Relaxed structures from a DFT study of these cases:
- interstitial F in TiSi2 (Fddd)
- a neutral Si vacancy in TiSi2 (Fddd)
- F trapped at a vacancy of Si in TiSi2 (Fddd)
- a neutral Ti vacancy in TiSi2 (Fddd)
- F trapped at a vacancy of Ti in TiSi2 (Fddd)
- F migration by the interstitial mechanism in TiSi2 (Fddd)

They can include metastable forms, forms that only their symmetry keeps from distorting, and reference structures, such as a clean host or a free molecule. Many lattices were held, and may come from another functional. Learned potentials proposed many of the starting structures, and made any amorphous part.

A supercell (1 F, 64 Si and 32 Ti atoms), relaxed in r2SCAN:
97
Lattice="0 8.2339 8.5237 0 -8.2339 8.5237 9.5627 -8.2339 0" pbc="T T T"
Ti 4.79 -4.121 0.004
Si 0.768 0.378 1.761
Ti 8.343 -6.161 2.106
Si 5.971 -4.836 2.14
Si 3.596 -3.395 2.138
Ti 1.2 -2.112 2.121
Si 8.264 -9.037 2.174
F 1.731 1.054 3.083
Ti 0.017 0.031 4.243
Si 7.154 -9.567 4.287
Ti 4.786 -8.229 4.262
Si 7.163 -6.882 4.259
Si 4.781 -5.456 4.273
Si 9.536 -5.421 4.273
Ti 2.394 -4.135 4.265
Ti 7.175 -4.114 4.261
Si 0 -2.782 4.262
Si 4.792 -2.799 4.265
Si 2.417 -1.442 4.266
Ti 4.802 -0.014 4.283
Si 2.952 1.717 4.72
Si 8.362 -13.067 6.38
Ti 8.376 -10.284 6.391
Si 5.97 -8.934 6.402
Si 3.589 -7.507 6.383
Si 8.375 -7.52 6.384
Ti 1.201 -6.164 6.37
Ti 5.974 -6.183 6.401
Si 3.578 -4.849 6.407
Si 8.352 -4.824 6.397
Si 1.198 -3.381 6.39
Si 5.977 -3.417 6.393
Ti 3.599 -2.095 6.405
Ti 8.359 -2.057 6.389
Si 6.011 -0.755 6.401
Si 1.229 -0.68 6.367
Ti 1.182 2.079 6.431
Si 1.176 4.858 6.4
Si 3.705 0.528 6.561
Si 9.482 -14.991 8.402
Si 7.145 -13.666 8.512
Ti 9.548 -12.328 8.513
Si 7.173 -10.994 8.524
Si 4.797 -9.586 8.517
Ti 2.406 -8.266 8.474
Ti 7.172 -8.228 8.52
Si 4.769 -6.889 8.543
Si 9.561 -6.902 8.534
Si 7.185 -5.478 8.51
Ti 4.772 -4.125 8.527
Si 2.384 -2.799 8.532
Si 7.162 -2.794 8.522
Si 4.786 -1.351 8.538
Si 0.004 -1.331 8.512
Ti 7.178 0.002 8.525
Si 2.392 2.754 8.544
Ti 0.002 4.111 8.524
Si 2.403 5.432 8.515
Si 0.002 6.846 8.49
Si 2.357 -5.5 8.561
Ti 2.38 -0.016 8.558
Si 4.802 1.369 8.562
Si 8.353 -11.609 10.649
Si 3.612 -8.99 10.644
Si 8.368 -8.95 10.645
Si 6.018 -4.828 10.614
Si 8.37 -3.401 10.645
Ti 5.974 -10.293 10.655
Si 5.987 -7.523 10.66
Ti 3.562 -6.206 10.705
Ti 8.366 -6.177 10.655
Si 1.162 -4.687 10.658
Si 3.591 -3.39 10.657
Ti 5.972 -2.069 10.662
Ti 1.192 -2.027 10.654
Si 3.591 -0.719 10.664
Si 1.194 0.724 10.665
Si 5.978 0.711 10.664
Ti 3.586 2.057 10.667
Si 1.196 3.388 10.656
Si 4.934 -5.327 12.718
Si 9.552 -11.011 12.776
Si 7.18 -9.575 12.775
Ti 9.562 -8.232 12.776
Si 7.179 -6.889 12.78
Ti 2.388 -4.066 12.796
Ti 7.185 -4.098 12.778
Si 4.784 -2.757 12.797
Si 2.391 -1.324 12.786
Si 2.391 1.341 12.782
Si 0 2.781 12.779
Si 8.349 -7.536 14.889
Ti 5.964 -6.181 14.912
Si 5.989 -3.38 14.921
Ti 3.583 -2.052 14.916
Si 1.186 -0.705 14.898
Si 3.565 -4.761 14.97

A supercell (1 F, 64 Si and 32 Ti atoms), relaxed in r2SCAN:
97
Lattice="0 8.2339 8.5237 0 -8.2339 8.5237 9.5627 -8.2339 0" pbc="T T T"
Si 8.363 -8.973 2.132
Ti 8.364 -6.245 2.127
Si 3.562 -3.403 2.137
Ti 1.192 -2.061 2.135
Si 1.206 0.657 2.133
Si 5.74 -5.014 2.202
Si 9.529 -5.366 4.231
Si 7.171 -9.584 4.265
Ti 4.782 -8.242 4.271
Ti 9.557 -8.235 4.259
Si 7.162 -6.915 4.267
Si 4.715 -5.486 4.321
Ti 2.383 -4.116 4.272
Ti 7.135 -4.136 4.256
Si -0.001 -2.781 4.261
Si 4.769 -2.776 4.265
Si 2.398 -1.357 4.253
Ti 4.778 -0.002 4.261
Si 2.39 1.338 4.262
Si 8.361 -13.069 6.394
Ti 8.383 -10.281 6.384
Si 5.979 -8.947 6.387
Si 3.589 -7.513 6.396
Si 8.375 -7.494 6.385
Ti 1.204 -6.167 6.401
Ti 5.979 -6.173 6.394
Si 3.58 -4.809 6.408
Si 8.361 -4.814 6.398
Si 1.198 -3.387 6.389
Si 5.976 -3.394 6.394
Ti 3.584 -2.054 6.392
Ti 8.356 -2.045 6.423
Si 1.229 -0.702 6.362
Si 5.98 -0.711 6.38
Si 3.58 0.725 6.388
Ti 1.183 2.082 6.371
Si 1.216 4.823 6.437
Si 7.045 -10.896 8.399
Si 0.033 -1.148 8.443
Si 7.162 -13.75 8.509
Si 4.76 -9.556 8.518
Ti 2.398 -8.242 8.518
Ti 7.18 -8.23 8.522
Si 0.018 -6.922 8.508
Si 4.787 -6.894 8.515
Si 9.562 -6.85 8.527
Si 2.434 -5.457 8.508
Si 7.166 -5.453 8.522
Ti 0.026 -4.139 8.502
Ti 4.782 -4.111 8.527
Ti 9.556 -4.117 8.537
Si 2.401 -2.775 8.521
Si 7.169 -2.777 8.534
Si 4.797 -1.345 8.512
Ti 2.397 0.011 8.529
Ti 7.175 -0.005 8.519
Si 4.761 1.322 8.515
Si 2.38 2.785 8.518
Ti 4.765 4.109 8.521
Si 2.393 5.464 8.536
Si 0.005 6.883 8.533
Si 7.696 -12.063 10.343
F 9.227 -11.254 10.296
Ti 5.944 -10.288 10.644
Si 3.638 -0.701 10.639
Si 5.968 0.676 10.649
Si 3.583 -8.954 10.656
Si 8.311 -8.77 10.681
Si 5.966 -7.494 10.653
Ti 3.605 -6.197 10.652
Ti 8.362 -6.127 10.66
Si 1.285 -5.082 10.652
Si 5.977 -4.834 10.655
Si 3.591 -3.41 10.655
Si 8.363 -3.399 10.661
Ti 5.976 -2.063 10.657
Ti 1.274 -1.951 10.675
Si 1.192 0.775 10.659
Ti 3.547 2.037 10.661
Si 1.191 3.409 10.662
Si 7.202 -9.621 12.76
Si 7.17 -6.901 12.778
Si 4.78 -5.455 12.783
Ti 2.374 -4.112 12.777
Ti 7.173 -4.122 12.786
Si 4.773 -2.774 12.779
Si 2.429 -1.314 12.804
Ti 0.009 -0.02 12.774
Si 2.381 1.337 12.8
Si 0.004 2.773 12.792
Si 0.085 -2.754 12.938
Si 8.368 -7.51 14.906
Ti 5.974 -6.176 14.911
Si 3.575 -4.837 14.912
Si 5.949 -3.432 14.888
Ti 3.59 -2.054 14.922
Si 1.196 -0.713 14.921

A supercell (1 F, 64 Si and 32 Ti atoms), relaxed in r2SCAN:
97
Lattice="0 8.2339 8.5237 0 -8.2339 8.5237 9.5627 -8.2339 0" pbc="T T T"
Si 8.361 -8.937 2.124
Ti 8.362 -6.176 2.127
Si 5.973 -4.845 2.128
Si 3.591 -3.369 2.144
Ti 1.19 -1.989 2.134
Si 1.193 0.727 2.127
Ti 9.559 -8.232 4.247
Si 7.163 -6.886 4.248
Si 7.17 -9.568 4.258
Si 9.549 -5.471 4.26
Si 4.783 -5.441 4.271
Ti 2.404 -4.077 4.292
Ti 7.168 -4.121 4.261
Si 4.773 -2.773 4.279
Si 0.002 -2.74 4.261
Si 2.394 -1.325 4.267
Si 2.391 1.344 4.253
Si 8.375 -13.058 6.391
Ti 8.361 -10.289 6.395
Si 5.973 -8.961 6.388
Si 3.597 -7.536 6.401
Si 8.347 -7.521 6.354
Ti 1.192 -6.18 6.394
Ti 5.98 -6.178 6.39
Si 3.592 -4.831 6.4
Si 8.367 -4.833 6.386
Si 1.186 -3.396 6.399
Si 5.978 -3.404 6.394
Ti 3.58 -2.051 6.397
Ti 8.37 -2.051 6.39
Si 1.181 -0.71 6.379
Si 5.97 -0.695 6.397
Si 3.591 0.731 6.373
Ti 1.196 2.063 6.378
Si 1.201 4.837 6.389
Si 9.561 -15.124 8.525
Si 7.173 -13.686 8.52
Si 7.161 -11.004 8.53
Si 4.782 -9.559 8.534
Si 9.551 -9.593 8.523
Ti 2.388 -8.229 8.524
Ti 7.163 -8.221 8.507
Si 9.52 -6.956 8.463
Si 4.774 -6.885 8.516
Si 2.393 -5.462 8.519
Si 7.172 -5.439 8.508
Ti 0.001 -4.12 8.532
Ti 4.789 -4.121 8.52
Ti 9.561 -4.116 8.517
Si 2.403 -2.793 8.515
Si 7.175 -2.771 8.514
Si 4.804 -1.354 8.505
Si 9.559 -1.334 8.516
Ti 2.409 0.025 8.475
Ti 7.173 0.007 8.519
Si 4.788 1.331 8.514
Si 2.411 2.821 8.485
Ti 4.769 4.124 8.525
Si 2.379 5.469 8.54
Si 1.249 1.359 10.461
Si 5.939 -7.49 10.643
Ti 3.585 -6.173 10.649
Ti 8.35 -6.137 10.643
Si 5.988 -4.832 10.649
Ti 5.976 -2.056 10.65
Si 3.655 -0.746 10.617
Si 5.98 0.727 10.65
Si 8.344 -11.636 10.652
Ti 5.938 -10.309 10.665
Si 8.098 -8.961 10.698
Si 3.582 -8.934 10.657
Si 1.183 -4.899 10.656
Si 3.61 -3.424 10.656
Si 8.355 -3.359 10.652
Ti 1.232 -2.198 10.651
Ti 3.597 2.069 10.658
Si 1.169 3.685 10.712
F 0.965 -0.257 11.009
Si 9.548 -11.024 12.793
Si 7.121 -9.627 12.825
Ti 4.783 -8.226 12.786
Ti 9.545 -8.236 12.803
Si 7.169 -6.887 12.786
Si 4.791 -5.454 12.774
Ti 2.389 -4.137 12.773
Ti 7.181 -4.115 12.784
Si 4.795 -2.786 12.794
Ti 4.78 -0.002 12.786
Si 2.458 1.391 12.831
Si 0.026 2.773 12.776
Si 2.473 -1.427 12.852
Si 8.355 -7.496 14.923
Ti 5.979 -6.168 14.912
Si 3.605 -4.834 14.898
Si 5.984 -3.405 14.919
Ti 3.604 -2.073 14.948
Si 1.204 -0.725 14.914

A supercell (1 F, 63 Si and 32 Ti atoms), relaxed in r2SCAN:
96
Lattice="0 8.2339 8.5237 0 -8.2339 8.5237 9.5627 -8.2339 0" pbc="T T T"
Ti 4.788 -4.125 0.008
Si 8.372 -8.945 2.132
Si 3.586 -3.394 2.127
Ti 1.197 -2.068 2.129
Si 1.205 0.72 2.124
Ti 8.385 -6.136 2.19
Si 5.986 -4.833 2.151
F 9.149 -5.449 3.979
Si 4.775 -2.769 4.248
Si 7.175 -9.599 4.267
Ti 9.55 -8.177 4.263
Si 7.033 -7.046 4.259
Si 4.774 -5.468 4.263
Ti 7.264 -4.209 4.267
Ti 2.396 -4.111 4.264
Si 0.003 -2.776 4.264
Si 2.386 -1.326 4.255
Ti 4.766 0.01 4.262
Si 2.373 1.358 4.266
Si 8.367 -13.071 6.398
Ti 8.37 -10.295 6.395
Si 5.978 -8.952 6.39
Si 3.58 -7.518 6.385
Si 8.383 -7.465 6.396
Ti 1.194 -6.175 6.387
Ti 5.977 -6.168 6.403
Si 3.596 -4.827 6.381
Si 1.198 -3.398 6.394
Si 5.977 -3.391 6.365
Ti 3.591 -2.065 6.381
Ti 8.368 -2.067 6.392
Si 1.193 -0.726 6.379
Si 5.979 -0.714 6.391
Si 3.576 0.716 6.39
Ti 1.179 2.08 6.389
Si 1.175 4.809 6.377
Si 8.277 -4.802 6.564
Si 7.177 -13.697 8.535
Ti 9.559 -12.35 8.516
Si 7.158 -11.004 8.516
Si 4.778 -9.579 8.52
Ti 2.385 -8.232 8.524
Ti 7.178 -8.224 8.515
Si 0.001 -6.892 8.529
Si 4.783 -6.903 8.523
Si 2.434 -5.488 8.473
Ti 4.794 -4.11 8.514
Si 2.402 -2.772 8.521
Si 7.171 -2.772 8.521
Si 0.009 -1.334 8.517
Si 4.782 -1.337 8.512
Ti 2.385 0.002 8.514
Ti 7.173 -0.001 8.53
Si 0.008 1.348 8.546
Si 4.769 1.341 8.514
Si 2.385 2.778 8.519
Si 2.397 5.461 8.515
Si -0.001 6.897 8.525
Si 7.149 -5.476 8.579
Ti 0.011 4.13 8.56
Si 1.356 -4.778 10.503
Si 8.353 -11.55 10.628
Ti 5.976 -10.284 10.65
Si 3.584 -0.721 10.639
Si 5.937 0.707 10.628
Si 3.586 -8.956 10.651
Si 8.365 -8.957 10.657
Si 5.983 -7.513 10.661
Ti 3.596 -6.171 10.652
Ti 8.372 -6.179 10.678
Si 5.97 -4.826 10.671
Si 3.62 -3.376 10.655
Si 8.361 -3.397 10.664
Ti 1.196 -2.081 10.662
Ti 5.976 -2.057 10.651
Si 1.203 0.703 10.661
Ti 3.592 2.066 10.651
Si 1.202 3.398 10.667
Si 7.166 -9.587 12.787
Ti 9.561 -8.23 12.79
Si 7.173 -6.9 12.799
Si 4.782 -5.459 12.793
Ti 2.411 -4.106 12.778
Ti 7.173 -4.119 12.792
Si 4.798 -2.77 12.789
Si 0.018 -2.712 12.796
Si 2.393 -1.327 12.786
Ti 4.764 -0.021 12.777
Si 2.388 1.34 12.78
Si 0.004 2.778 12.793
Si 8.369 -7.521 14.924
Ti 5.979 -6.173 14.924
Si 3.59 -4.825 14.918
Si 5.976 -3.407 14.918
Ti 3.586 -2.066 14.91
Si 1.195 -0.731 14.915

A supercell (1 F, 63 Si and 32 Ti atoms), relaxed in r2SCAN:
96
Lattice="0 8.2339 8.5237 0 -8.2339 8.5237 9.5627 -8.2339 0" pbc="T T T"
Si 5.979 -4.83 2.142
Si 3.585 -3.401 2.122
Ti 1.2 -2.077 2.124
Si 1.237 0.704 2.106
Si 8.382 -8.937 2.152
Ti 8.437 -6.152 2.241
F 9.549 -5.856 4.245
Si 7.183 -9.577 4.273
Si 7.054 -6.957 4.256
Si 4.762 -5.458 4.259
Ti 2.387 -4.113 4.256
Ti 7.162 -4.137 4.279
Si 0 -2.762 4.262
Si 4.765 -2.772 4.258
Si 2.38 -1.342 4.252
Ti 4.785 -0.008 4.268
Ti -0.001 0.122 4.261
Si 2.502 1.284 4.267
Ti 1.127 2.084 6.285
Si 8.365 -13.075 6.399
Ti 8.365 -10.31 6.401
Si 5.974 -8.96 6.395
Si 3.579 -7.515 6.38
Si 8.328 -7.525 6.416
Ti 1.192 -6.175 6.383
Ti 5.963 -6.161 6.402
Si 3.584 -4.825 6.381
Si 1.198 -3.397 6.39
Si 5.955 -3.372 6.391
Ti 3.581 -2.052 6.388
Ti 8.365 -2.067 6.393
Si 1.181 -0.703 6.371
Si 5.981 -0.714 6.403
Si 3.607 0.706 6.408
Si 1.178 4.823 6.369
Si 8.244 -4.782 6.541
Ti 9.56 -12.343 8.511
Si 7.171 -11.017 8.534
Si 4.782 -9.589 8.524
Ti 2.393 -8.24 8.517
Ti 7.171 -8.239 8.53
Si 0.001 -6.892 8.536
Si 4.782 -6.909 8.524
Si 2.421 -5.484 8.478
Ti 4.782 -4.113 8.523
Si 2.396 -2.771 8.521
Si 7.167 -2.77 8.527
Si 0.004 -1.336 8.52
Si 4.782 -1.342 8.524
Si 9.56 -1.336 8.528
Ti 2.385 -0.003 8.511
Ti 7.178 -0.003 8.536
Si 0.001 1.342 8.513
Si 4.781 1.347 8.523
Si 2.369 2.766 8.486
Ti 0.004 4.127 8.539
Ti 4.782 4.1 8.524
Si 2.393 5.45 8.514
Si 7.194 -13.703 8.562
Si 7.144 -5.483 8.569
Si 1.325 -4.779 10.507
Ti 3.6 -6.162 10.646
Si 3.582 -0.714 10.645
Si 5.954 0.705 10.638
Ti 3.579 2.064 10.638
Si 8.384 -11.642 10.679
Ti 5.98 -10.302 10.662
Si 3.59 -8.961 10.652
Si 8.367 -8.968 10.655
Si 5.985 -7.516 10.668
Ti 8.372 -6.176 10.666
Si 5.979 -4.825 10.667
Si 3.611 -3.371 10.657
Si 8.365 -3.398 10.659
Ti 1.199 -2.067 10.657
Ti 5.982 -2.052 10.661
Si 1.193 0.707 10.651
Si 1.198 3.393 10.65
Si 7.17 -9.579 12.788
Si 7.18 -6.898 12.799
Si 4.801 -5.458 12.789
Ti 2.407 -4.133 12.77
Ti 7.176 -4.114 12.792
Si 0.001 -2.777 12.787
Si 4.799 -2.772 12.79
Si 2.393 -1.343 12.785
Ti 0.001 -0.019 12.786
Ti 4.777 -0.009 12.779
Si 2.383 1.336 12.773
Si 0 2.778 12.786
Si 8.37 -7.527 14.921
Ti 5.984 -6.171 14.934
Si 3.586 -4.829 14.908
Si 5.98 -3.401 14.926
Ti 3.585 -2.068 14.911
Si 1.196 -0.733 14.917

A supercell (1 F, 64 Si and 31 Ti atoms), relaxed in r2SCAN:
96
Lattice="0 8.2339 8.5237 0 -8.2339 8.5237 9.5627 -8.2339 0" pbc="T T T"
Ti 4.779 -4.119 0.004
Si 8.457 -8.94 1.995
Ti 8.357 -6.146 2.094
Si 5.98 -4.831 2.139
Si 3.576 -3.392 2.131
Ti 1.186 -2.098 2.098
Si 1.09 0.638 2.233
Si 7.059 -6.68 4.193
Si 0.079 -3.032 4.248
Si 6.894 -9.756 4.348
Ti 4.795 -8.229 4.268
Si 9.549 -5.469 4.25
Si 4.777 -5.42 4.273
Ti 2.41 -4.149 4.27
Ti 7.167 -4.044 4.253
Si 4.759 -2.76 4.254
Si 2.339 -1.358 4.256
Ti 4.752 0.011 4.258
Si 2.365 1.345 4.275
F 8.418 -8.913 4.604
Si 8.38 -13.08 6.404
Ti 8.386 -10.309 6.389
Si 5.94 -8.942 6.436
Si 3.593 -7.51 6.405
Ti 1.213 -6.177 6.399
Ti 6.014 -6.199 6.387
Si 3.591 -4.838 6.409
Si 8.366 -4.789 6.365
Si 1.225 -3.351 6.399
Si 5.965 -3.383 6.385
Ti 3.567 -2.031 6.383
Ti 8.358 -2.043 6.363
Si 5.971 -0.713 6.369
Si 1.152 -0.637 6.386
Si 3.574 0.718 6.402
Ti 1.181 2.094 6.42
Si 1.194 4.845 6.386
Si 8.449 -7.336 6.505
Si 7.165 -13.682 8.509
Si 7.173 -10.997 8.515
Si 4.762 -9.583 8.541
Ti 2.381 -8.222 8.538
Ti 7.189 -8.223 8.53
Si 0.015 -6.899 8.523
Si 4.787 -6.894 8.531
Si 2.389 -5.458 8.539
Si 7.192 -5.441 8.53
Ti 0.007 -4.114 8.523
Ti 4.793 -4.111 8.528
Si 2.395 -2.756 8.521
Si 7.177 -2.76 8.505
Si 0.013 -1.321 8.523
Si 4.783 -1.322 8.516
Ti 2.393 0.004 8.539
Ti 7.169 0.015 8.479
Si 4.776 1.354 8.525
Si 2.396 2.77 8.543
Ti 0.003 4.131 8.53
Si 2.393 5.473 8.508
Si 0.016 6.898 8.463
Si 0.036 1.341 8.598
Si 8.376 -11.623 10.642
Ti 5.978 -10.295 10.649
Si 3.571 -3.41 10.641
Ti 5.989 -2.049 10.649
Si 6.01 0.684 10.646
Si 3.558 -8.954 10.662
Si 8.375 -8.947 10.656
Si 5.98 -7.516 10.658
Ti 3.571 -6.2 10.665
Ti 8.36 -6.17 10.671
Si 1.186 -4.857 10.66
Si 5.974 -4.842 10.662
Si 8.363 -3.304 10.667
Ti 1.204 -2.058 10.655
Si 3.594 -0.719 10.659
Si 1.217 0.698 10.684
Ti 3.588 2.063 10.664
Si 1.196 3.392 10.656
Si 7.165 -9.557 12.769
Si 7.173 -6.885 12.793
Si 4.761 -5.47 12.791
Ti 2.383 -4.114 12.778
Ti 7.184 -4.122 12.793
Si 0.005 -2.785 12.776
Si 4.712 -2.846 12.764
Si 2.395 -1.346 12.783
Ti 0.003 -0.007 12.787
Si 2.409 1.335 12.795
Si 0.013 2.726 12.792
Si 8.378 -7.513 14.906
Ti 5.975 -6.175 14.917
Si 3.576 -4.834 14.919
Si 5.963 -3.412 14.917
Ti 3.589 -2.059 14.916
Si 1.216 -0.706 14.903

A supercell (1 F, 64 Si and 31 Ti atoms), relaxed in r2SCAN:
96
Lattice="0 8.2339 8.5237 0 -8.2339 8.5237 9.5627 -8.2339 0" pbc="T T T"
Ti 8.36 -6.155 2.124
Si 5.977 -4.842 2.131
Si 3.593 -3.41 2.128
Ti 1.191 -2.118 2.101
Si 1.102 0.631 2.225
Si 8.451 -8.915 2.256
Si 2.546 -1.416 4.13
Si 9.538 -11.268 4.184
Si 7.072 -9.635 4.237
Si 7.133 -6.907 4.245
Si 4.782 -5.446 4.249
Si 9.544 -5.436 4.264
Ti 2.381 -4.114 4.258
Ti 7.164 -4.102 4.252
Si 4.793 -2.783 4.258
Si 2.383 1.326 4.311
F 0.003 -0.731 5.458
Si 1.565 -0.361 6.108
Si 8.37 -13.12 6.404
Ti 8.35 -10.384 6.394
Si 6.024 -8.91 6.381
Si 3.574 -7.502 6.397
Ti 1.203 -6.18 6.4
Ti 5.954 -6.149 6.383
Si 3.582 -4.838 6.392
Si 8.354 -4.696 6.384
Si 1.21 -3.444 6.422
Si 5.964 -3.372 6.381
Ti 3.56 -2.023 6.368
Ti 8.367 -2.031 6.386
Si 6.003 -0.708 6.389
Si 3.747 0.798 6.439
Ti 1.204 2.165 6.431
Si 1.206 4.881 6.391
Si 8.295 -7.131 6.477
Si 7.174 -13.703 8.528
Ti 9.555 -12.354 8.525
Ti 4.791 -12.341 8.527
Si 7.173 -11.008 8.537
Si 4.806 -9.571 8.504
Ti 2.381 -8.224 8.539
Ti 7.195 -8.228 8.514
Si 0.016 -6.907 8.54
Si 4.781 -6.902 8.53
Si 2.389 -5.463 8.539
Si 7.178 -5.454 8.53
Ti 4.79 -4.117 8.523
Si 2.387 -2.778 8.517
Si 7.169 -2.751 8.502
Si 0.028 -1.342 8.529
Si 4.777 -1.328 8.506
Si 9.553 -1.323 8.53
Ti 2.385 -0.006 8.482
Si 0.045 1.305 8.546
Si 2.42 2.795 8.544
Ti 0.014 4.131 8.525
Si 2.412 5.484 8.509
Ti 7.189 -0.01 8.552
Si 4.816 1.361 8.556
Ti 5.984 -10.3 10.649
Si 8.388 -8.964 10.642
Si 3.628 -8.923 10.608
Si 6.001 -7.516 10.647
Ti 8.369 -6.201 10.646
Si 8.321 -3.39 10.615
Ti 5.966 -2.06 10.628
Si 3.572 -0.736 10.645
Si 1.19 3.366 10.647
Si 8.374 -11.63 10.657
Ti 3.562 -6.21 10.68
Si 1.186 -4.857 10.66
Si 5.973 -4.857 10.661
Si 3.579 -3.41 10.656
Ti 1.204 -2.065 10.662
Si 1.215 0.694 10.664
Si 5.978 0.687 10.663
Ti 3.582 2.057 10.659
Si 7.183 -9.576 12.772
Ti 4.795 -8.222 12.771
Ti 9.562 -8.242 12.785
Si 7.183 -6.899 12.79
Si 9.561 -5.509 12.783
Si 4.78 -5.45 12.785
Ti 2.382 -4.13 12.79
Ti 7.175 -4.13 12.789
Si 0 -2.786 12.786
Si 4.778 -2.787 12.775
Si 2.381 -1.349 12.789
Ti 4.773 0.002 12.788
Si 2.387 1.346 12.789
Si 8.373 -7.514 14.929
Ti 6 -6.159 14.923
Si 3.601 -4.813 14.914
Si 5.963 -3.4 14.909
Ti 3.598 -2.042 14.907
Si 1.199 -0.7 14.922

A supercell (1 F, 64 Si and 31 Ti atoms), relaxed in r2SCAN:
96
Lattice="0 8.2339 8.5237 0 -8.2339 8.5237 9.5627 -8.2339 0" pbc="T T T"
Si 8.583 -8.915 2.021
Ti 8.364 -6.119 2.082
Si 5.983 -4.825 2.14
Si 3.584 -3.398 2.13
Ti 1.21 -2.108 2.078
Si 1.128 0.658 2.184
F 8.391 -8.747 3.909
Si 7.05 -6.646 4.22
Si 2.349 -1.348 4.245
Ti 4.795 -8.237 4.263
Si 9.54 -5.463 4.254
Si 4.768 -5.419 4.274
Ti 2.402 -4.142 4.266
Ti 7.165 -4.034 4.262
Si 0.076 -2.949 4.282
Si 4.756 -2.764 4.26
Ti 4.759 0.006 4.265
Si 2.364 1.323 4.283
Si 6.919 -9.773 4.384
Si 1.08 -0.653 6.307
Si 8.382 -13.099 6.396
Ti 8.374 -10.362 6.442
Si 5.995 -8.902 6.427
Si 3.595 -7.505 6.392
Si 8.431 -7.485 6.423
Ti 1.214 -6.19 6.387
Ti 5.998 -6.19 6.399
Si 3.585 -4.841 6.406
Si 8.361 -4.832 6.37
Si 1.232 -3.394 6.409
Si 5.96 -3.385 6.393
Ti 8.356 -2.058 6.362
Ti 3.56 -2.03 6.382
Si 5.975 -0.713 6.389
Si 3.579 0.715 6.401
Ti 1.187 2.098 6.413
Si 1.198 4.84 6.382
Si 0.052 6.876 8.428
Si 7.162 -13.702 8.507
Ti 9.557 -12.349 8.522
Si 7.158 -10.994 8.54
Si 4.777 -9.58 8.534
Ti 2.392 -8.229 8.517
Ti 7.182 -8.222 8.548
Si 0.022 -6.905 8.509
Si 4.783 -6.9 8.538
Si 9.561 -6.901 8.544
Si 2.389 -5.463 8.529
Si 7.186 -5.448 8.529
Ti 4.785 -4.114 8.531
Si 2.389 -2.764 8.519
Si 7.175 -2.781 8.508
Si 0.006 -1.328 8.533
Si 4.778 -1.335 8.514
Ti 2.379 -0.009 8.51
Ti 7.192 -0.008 8.526
Si 4.783 1.343 8.529
Si 2.396 2.755 8.539
Ti 0.003 4.124 8.523
Ti 4.78 4.11 8.526
Si 2.414 5.462 8.494
Si 8.373 -11.614 10.65
Si 3.567 -3.412 10.641
Ti 5.961 -2.072 10.642
Si 3.587 -0.717 10.646
Ti 5.975 -10.294 10.66
Si 3.571 -8.952 10.653
Si 8.374 -8.948 10.66
Si 5.978 -7.513 10.669
Ti 3.562 -6.199 10.669
Ti 8.364 -6.172 10.662
Si 1.183 -4.857 10.658
Si 5.981 -4.84 10.662
Si 8.375 -3.268 10.665
Ti 1.203 -2.057 10.655
Si 1.206 0.707 10.657
Si 6.025 0.686 10.666
Ti 3.594 2.058 10.659
Si 1.195 3.385 10.652
Si 7.166 -9.552 12.776
Si 7.179 -6.882 12.792
Si 4.76 -5.473 12.791
Ti 2.384 -4.122 12.78
Ti 7.195 -4.113 12.787
Si 4.721 -2.85 12.761
Si 0.006 -2.784 12.777
Si 2.397 -1.347 12.774
Ti 0.003 -0.002 12.782
Si 2.401 1.333 12.78
Si 0.018 2.759 12.784
Si 8.374 -7.527 14.913
Ti 5.974 -6.179 14.917
Si 3.575 -4.841 14.919
Si 5.973 -3.422 14.924
Ti 3.598 -2.057 14.904
Si 1.221 -0.706 14.889
